Relaxed structures: Fm-3m TiC(100) on C2/c Cu6Sn5(110)

7 cells of TiC(100) on 1 of Cu6Sn5(110), with [01-3] along [1-10]; the film is strained by +1.8% and −4.1% in the plane and +0.8% along its normal. The learned potential PET-MAD placed the film on the substrate, for up to three pairs of terminations. DFT then relaxed up to 6 Å on each side of the interface, with the rest of the substrate held and the rest of the film rigid, and the same atoms of each slab alone.

The interface (42 C, 24 Cu, 20 Sn and 42 Ti atoms), relaxed in r2SCAN+rVV10:
128
Lattice="6.56 0 0 1.2248 9.7472 0 0 0 38.4" pbc="T T F"
Sn 1.655 4.542 7.229
Sn 4.824 3.844 7.625
Sn 2.754 0.705 8.121
Cu 1.304 7.016 8.136
Cu 0.529 2.311 8.193
Sn 7.621 9.491 8.846
Sn 5.469 6.553 8.942
Cu 3.311 8.087 9.236
Cu 2.676 3.14 9.312
Cu 4.901 1.822 9.382
Sn 2.252 5.656 10.068
Cu 5.261 9.215 10.296
Cu 4.618 4.327 10.395
Sn 0.389 3.032 10.746
Cu 4.296 6.902 11.334
Cu 5.881 0.634 11.518
Cu 6.506 5.581 11.472
Sn 3.497 1.972 11.563
Sn 2.846 9.098 11.688
Cu 2.029 6.54 12.599
Sn 6.373 8.043 12.569
Cu 1.22 1.691 12.896
Sn 4.275 4.884 13.034
Sn 0.98 4.33 13.683
Cu 3.963 7.518 13.872
Cu 3.209 2.731 14.131
Sn 5.462 1.274 14.166
Sn 2.324 0.206 14.88
Sn 1.622 7.257 15.098
Cu 5.854 8.723 15.062
Cu 5.344 3.767 15.197
Cu 0.99 2.382 15.514
Sn 4.782 6.232 16.126
Cu 0.815 4.966 16.26
Cu 6.589 0.269 16.434
Sn 3.174 3.303 16.698
Cu 6.714 7.767 17.135
Sn 4.354 0.27 17.932
Sn 6.222 3.143 17.878
Sn 2.419 8.45 18.132
Cu 1.912 1.492 18.207
Cu 3.276 5.198 18.339
Cu 0.762 5.877 18.461
Cu 4.726 7.291 18.468
C 4.749 0.405 20.235
C 2.098 1.799 20.23
C 6.021 3.2 20.243
Ti 4.057 2.507 20.348
C 3.394 4.599 20.258
C 2.043 8.756 20.335
Ti 0.142 1.103 20.373
Ti 1.436 3.894 20.383
Ti 5.354 5.28 20.424
C 0.758 5.968 20.379
C 4.695 7.361 20.404
Ti 6.646 8.048 20.384
Ti 4.008 9.457 20.423
Ti 2.728 6.674 20.471
C 4.069 2.496 22.44
Ti 4.747 0.411 22.521
C 0.145 1.108 22.452
Ti 2.109 1.802 22.507
Ti 6.032 3.186 22.523
C 1.436 3.879 22.463
Ti 3.396 4.576 22.531
C 5.357 5.267 22.485
Ti 0.761 5.971 22.533
C 2.724 6.671 22.512
Ti 4.693 7.373 22.533
C 6.649 8.074 22.483
Ti 2.043 8.767 22.532
C 4.012 9.469 22.483
C 2.112 1.8 24.648
C 6.035 3.189 24.648
C 4.749 0.411 24.651
Ti 0.15 1.105 24.674
Ti 4.072 2.494 24.674
Ti 1.437 3.885 24.673
C 3.398 4.579 24.654
Ti 5.362 5.279 24.676
C 0.762 5.975 24.668
Ti 2.725 6.674 24.681
C 4.688 7.37 24.672
Ti 6.647 8.067 24.674
C 2.051 8.765 24.662
Ti 4.011 9.461 24.675
Ti 4.748 0.408 26.833
C 0.151 1.101 26.844
Ti 2.112 1.8 26.833
C 4.075 2.494 26.844
Ti 6.035 3.193 26.833
C 1.438 3.886 26.844
Ti 3.399 4.585 26.833
C 5.362 5.279 26.844
Ti 0.763 5.978 26.833
C 2.726 6.671 26.844
Ti 4.686 7.37 26.833
C 6.649 8.063 26.844
Ti 2.05 8.763 26.833
C 4.013 9.456 26.844
C 4.748 0.406 29.01
Ti 0.151 1.105 28.99
C 2.112 1.798 29.01
Ti 4.074 2.497 28.99
C 6.035 3.191 29.01
Ti 1.438 3.89 28.99
C 3.399 4.583 29.01
Ti 5.361 5.282 28.99
C 0.762 5.976 29.01
Ti 2.725 6.675 28.99
C 4.686 7.368 29.01
Ti 6.649 8.067 28.99
C 2.049 8.761 29.01
Ti 4.012 9.459 28.99
Ti 4.749 0.408 31.096
Ti 2.112 1.8 31.096
Ti 6.036 3.193 31.096
Ti 3.399 4.585 31.096
Ti 0.763 5.978 31.096
Ti 4.686 7.37 31.096
Ti 2.05 8.763 31.096
C 0.151 1.104 31.201
C 4.075 2.496 31.201
C 1.438 3.889 31.201
C 5.362 5.281 31.201
C 2.725 6.674 31.201
C 6.649 8.066 31.201
C 4.013 9.459 31.201

The strained slab of Fm-3m TiC(100) alone (42 C and 42 Ti atoms), relaxed in r2SCAN+rVV10:
84
Lattice="6.56 0 0 1.2248 9.7472 0 0 0 24" pbc="T T F"
C 4.773 0.416 6.537
C 2.137 1.808 6.537
C 6.06 3.201 6.537
C 3.424 4.593 6.537
C 0.787 5.986 6.537
C 4.711 7.378 6.537
C 2.075 8.77 6.537
Ti 0.175 1.112 6.645
Ti 4.099 2.504 6.645
Ti 1.462 3.897 6.645
Ti 5.386 5.289 6.645
Ti 2.749 6.682 6.645
Ti 6.673 8.074 6.645
Ti 4.036 9.467 6.645
C 0.175 1.111 8.732
C 4.099 2.504 8.732
C 1.462 3.896 8.732
C 5.386 5.289 8.732
C 2.749 6.681 8.732
C 6.673 8.074 8.732
C 4.036 9.466 8.732
Ti 4.773 0.415 8.767
Ti 2.137 1.808 8.766
Ti 6.06 3.2 8.767
Ti 3.424 4.593 8.767
Ti 0.787 5.985 8.767
Ti 4.711 7.378 8.767
Ti 2.075 8.77 8.767
C 4.773 0.415 10.903
Ti 0.175 1.111 10.921
C 2.137 1.808 10.903
Ti 4.099 2.504 10.921
C 6.061 3.2 10.903
Ti 1.462 3.896 10.921
C 3.424 4.592 10.903
Ti 5.386 5.288 10.921
C 0.788 5.985 10.903
Ti 2.749 6.681 10.921
C 4.711 7.377 10.903
Ti 6.673 8.073 10.921
C 2.075 8.77 10.903
Ti 4.036 9.466 10.921
Ti 4.773 0.416 13.082
C 0.176 1.109 13.093
Ti 2.137 1.809 13.082
C 4.1 2.502 13.093
Ti 6.06 3.201 13.082
C 1.463 3.894 13.093
Ti 3.424 4.593 13.082
C 5.387 5.287 13.093
Ti 0.787 5.986 13.082
C 2.75 6.679 13.093
Ti 4.711 7.378 13.082
C 6.674 8.072 13.093
Ti 2.074 8.771 13.082
C 4.037 9.464 13.093
Ti 0.176 1.113 15.239
Ti 4.099 2.505 15.239
Ti 1.463 3.898 15.239
Ti 5.386 5.29 15.239
Ti 2.75 6.683 15.239
Ti 6.673 8.075 15.239
Ti 4.037 9.468 15.239
C 4.773 0.414 15.259
C 2.136 1.807 15.259
C 6.06 3.199 15.259
C 3.423 4.591 15.259
C 0.787 5.984 15.259
C 4.71 7.376 15.259
C 2.074 8.769 15.259
Ti 4.774 0.416 17.346
Ti 2.137 1.809 17.346
Ti 6.061 3.201 17.346
Ti 3.424 4.594 17.346
Ti 0.788 5.986 17.346
Ti 4.711 7.378 17.346
Ti 2.075 8.771 17.346
C 0.176 1.112 17.45
C 4.099 2.504 17.45
C 1.463 3.897 17.45
C 5.387 5.289 17.45
C 2.75 6.682 17.45
C 6.674 8.074 17.45
C 4.037 9.467 17.45

The interface (42 C, 24 Cu, 20 Sn and 42 Ti atoms), relaxed in r2SCAN+rVV10:
128
Lattice="6.56 0 0 1.2248 9.7472 0 0 0 38.4" pbc="T T F"
Cu 5.093 1.294 7.3
Sn 1.665 4.535 7.355
Sn 4.802 3.888 7.733
Sn 2.77 0.675 8.215
Cu 0.582 2.291 8.283
Cu 1.344 6.986 8.253
Sn 7.609 9.449 8.957
Sn 5.493 6.593 9.065
Cu 2.692 3.119 9.443
Cu 3.313 8.097 9.382
Cu 4.94 1.876 9.667
Sn 2.264 5.643 10.21
Cu 4.638 4.334 10.52
Cu 5.228 9.258 10.466
Sn 0.433 3.04 10.876
Cu 4.306 6.889 11.46
Cu 5.917 0.614 11.643
Cu 6.516 5.586 11.594
Sn 3.485 1.982 11.742
Sn 2.861 9.072 11.883
Cu 2.029 6.54 12.742
Sn 6.373 8.043 12.713
Cu 1.22 1.691 13.039
Sn 4.275 4.884 13.177
Sn 1.019 4.306 13.77
Cu 3.979 7.53 14.009
Sn 5.467 1.235 14.281
Cu 3.247 2.711 14.295
Sn 2.363 0.198 15.05
Cu 5.361 3.719 15.295
Sn 1.587 7.211 15.301
Cu 5.921 8.702 15.258
Cu 1.073 2.354 15.61
Sn 5.138 6.26 16.143
Cu 0.836 4.775 16.353
Cu 6.549 0.355 16.586
Sn 3.194 3.416 16.934
Cu 2.762 5.928 17.419
Sn 6.096 2.899 17.844
Sn 5.556 9.649 17.922
Sn 2.197 8.37 18.123
Cu 1.932 1.388 18.17
Cu 6.999 6.034 18.355
Cu 4.652 7.184 18.44
C 5.927 3.014 20.142
C 4.658 0.218 20.22
C 2.006 1.609 20.192
C 3.296 4.398 20.245
Ti 6.612 0.91 20.33
Ti 3.955 2.322 20.294
Ti 1.352 3.714 20.321
C 7.219 5.779 20.274
C 1.95 8.575 20.309
Ti 5.242 5.089 20.357
Ti 2.629 6.447 20.365
C 4.585 7.16 20.356
Ti 6.546 7.875 20.381
Ti 3.918 9.272 20.383
C 6.612 0.924 22.405
C 3.977 2.307 22.395
C 1.336 3.692 22.403
C 5.265 5.074 22.427
C 2.625 6.476 22.444
C 6.554 7.878 22.441
C 3.917 9.277 22.437
Ti 4.652 0.23 22.476
Ti 2.013 1.617 22.457
Ti 5.938 3.001 22.475
Ti 3.302 4.384 22.478
Ti 7.226 5.777 22.475
Ti 4.59 7.175 22.481
Ti 1.955 8.567 22.485
C 4.656 0.219 24.603
Ti 6.617 0.914 24.622
C 2.018 1.611 24.599
Ti 3.977 2.305 24.621
C 5.94 3 24.594
Ti 1.343 3.695 24.624
C 3.303 4.39 24.605
Ti 5.267 5.091 24.624
C 7.227 5.784 24.611
Ti 2.631 6.481 24.624
C 4.593 7.176 24.619
Ti 6.553 7.876 24.625
C 1.957 8.575 24.612
Ti 3.917 9.271 24.624
Ti 4.654 0.218 26.781
C 6.617 0.911 26.792
Ti 2.017 1.61 26.781
C 3.98 2.304 26.792
Ti 5.941 3.003 26.781
C 1.344 3.696 26.792
Ti 3.304 4.395 26.781
C 5.267 5.088 26.792
Ti 7.228 5.788 26.781
C 2.631 6.481 26.792
Ti 4.591 7.18 26.781
C 6.554 7.873 26.792
Ti 1.955 8.573 26.781
C 3.918 9.266 26.792
Ti 6.616 0.915 28.939
Ti 3.98 2.307 28.939
Ti 1.343 3.699 28.939
Ti 5.267 5.092 28.939
Ti 2.63 6.484 28.939
Ti 6.554 7.877 28.939
Ti 3.917 9.269 28.939
C 4.653 0.216 28.959
C 2.017 1.608 28.959
C 5.94 3.001 28.959
C 3.304 4.393 28.959
C 7.228 5.786 28.959
C 4.591 7.178 28.959
C 1.955 8.571 28.959
Ti 4.654 0.218 31.045
Ti 2.018 1.61 31.045
Ti 5.941 3.003 31.045
Ti 3.305 4.395 31.045
Ti 7.228 5.788 31.045
Ti 4.592 7.18 31.045
Ti 1.955 8.573 31.045
C 6.617 0.914 31.149
C 3.98 2.306 31.149
C 1.344 3.699 31.149
C 5.267 5.091 31.149
C 2.631 6.484 31.149
C 6.554 7.876 31.149
C 3.918 9.268 31.149

The interface (42 C, 24 Cu, 20 Sn and 42 Ti atoms), relaxed in r2SCAN+rVV10:
128
Lattice="6.56 0 0 1.2248 9.7472 0 0 0 38.4" pbc="T T F"
Sn 0.348 0.147 7.337
Cu 4.697 1.496 7.547
Cu 5.152 6.567 7.481
Sn 2.781 6.023 8.107
Sn 4.9 8.961 8.076
Cu 7.228 7.618 8.403
Cu 2.373 1.409 8.545
Cu 6.716 2.56 8.478
Sn 6.31 5.062 9.089
Cu 2.051 3.784 9.524
Cu 2.651 8.658 9.552
Sn 4.394 2.57 9.846
Cu 1.714 6.381 10.495
Cu 3.947 5.075 10.578
Cu 3.337 0.122 10.7
Sn 0.964 1.404 10.73
Sn 6.821 8.568 10.896
Cu 6.046 6 11.677
Sn 3.819 7.501 11.713
Cu 5.206 1.222 12.026
Sn 1.706 4.382 12.182
Sn 4.933 3.86 12.818
Cu 1.428 7.053 12.956
Cu 0.621 2.234 13.206
Sn 2.815 0.719 13.307
Sn 7.603 9.407 14.003
Cu 3.367 8.113 14.275
Sn 5.697 6.743 14.353
Cu 4.821 1.842 14.515
Cu 2.691 3.298 14.459
Sn 2.329 5.901 15.226
Cu 4.705 4.446 15.414
Cu 5.195 9.305 15.49
Sn 6.924 2.961 15.699
Cu 6.069 0.49 16.373
Cu 4.119 7.371 16.646
Cu 6.639 5.747 16.66
Sn 3.899 2.104 17.039
Sn 3.082 9.605 17.659
Sn 6.413 8.187 17.779
Sn 4.45 5.133 17.99
Sn 1.378 3.981 18.128
Cu 2.134 6.71 18.163
Cu 6.288 1.701 18.333
C 6.093 8.333 20.059
C 3.458 9.727 20.068
C 6.157 1.376 20.236
C 4.811 5.53 20.189
C 2.168 6.923 20.186
Ti 4.121 7.631 20.219
Ti 4.191 0.706 20.271
Ti 1.581 2.055 20.344
C 3.519 2.745 20.273
Ti 5.466 3.439 20.345
C 0.876 4.158 20.284
Ti 6.778 6.219 20.29
Ti 1.496 9.019 20.28
Ti 2.85 4.833 20.389
C 4.137 7.636 22.335
C 1.497 9.018 22.347
C 4.193 0.648 22.354
Ti 6.161 1.349 22.423
C 1.56 2.046 22.4
C 5.484 3.451 22.4
C 2.85 4.848 22.417
Ti 4.811 5.551 22.438
C 6.767 6.246 22.365
Ti 2.172 6.942 22.406
Ti 6.09 8.324 22.414
Ti 3.464 9.703 22.427
Ti 3.523 2.746 22.451
Ti 0.882 4.142 22.453
C 6.097 8.324 24.542
C 3.459 9.71 24.546
Ti 4.2 0.661 24.577
C 6.157 1.356 24.563
Ti 1.56 2.05 24.581
C 3.525 2.746 24.572
Ti 5.484 3.446 24.584
C 0.886 4.148 24.57
Ti 2.847 4.848 24.584
C 4.81 5.543 24.559
Ti 6.772 6.239 24.575
C 2.173 6.935 24.554
Ti 4.132 7.629 24.572
Ti 1.497 9.014 24.577
C 4.198 0.662 26.745
Ti 6.158 1.361 26.735
C 1.562 2.055 26.745
Ti 3.522 2.754 26.735
C 5.485 3.447 26.745
Ti 0.885 4.146 26.735
C 2.849 4.84 26.745
Ti 4.809 5.539 26.735
C 6.772 6.232 26.745
Ti 2.172 6.931 26.735
C 4.136 7.624 26.745
Ti 6.096 8.324 26.735
C 1.499 9.017 26.745
Ti 3.46 9.716 26.735
Ti 4.197 0.666 28.892
C 6.158 1.359 28.912
Ti 1.561 2.058 28.892
C 3.522 2.752 28.912
Ti 5.484 3.451 28.892
C 0.885 4.144 28.912
Ti 2.848 4.843 28.892
C 4.809 5.537 28.912
Ti 6.771 6.235 28.892
C 2.172 6.929 28.912
Ti 4.135 7.628 28.892
C 6.096 8.322 28.912
Ti 1.499 9.02 28.892
C 3.459 9.714 28.912
Ti 6.159 1.361 30.998
Ti 3.522 2.754 30.998
Ti 0.886 4.146 30.998
Ti 4.809 5.539 30.998
Ti 2.173 6.931 30.998
Ti 6.096 8.324 30.998
Ti 3.46 9.716 30.998
C 4.198 0.665 31.103
C 1.561 2.057 31.103
C 5.485 3.45 31.103
C 2.848 4.842 31.103
C 6.772 6.235 31.103
C 4.136 7.627 31.103
C 1.499 9.02 31.103
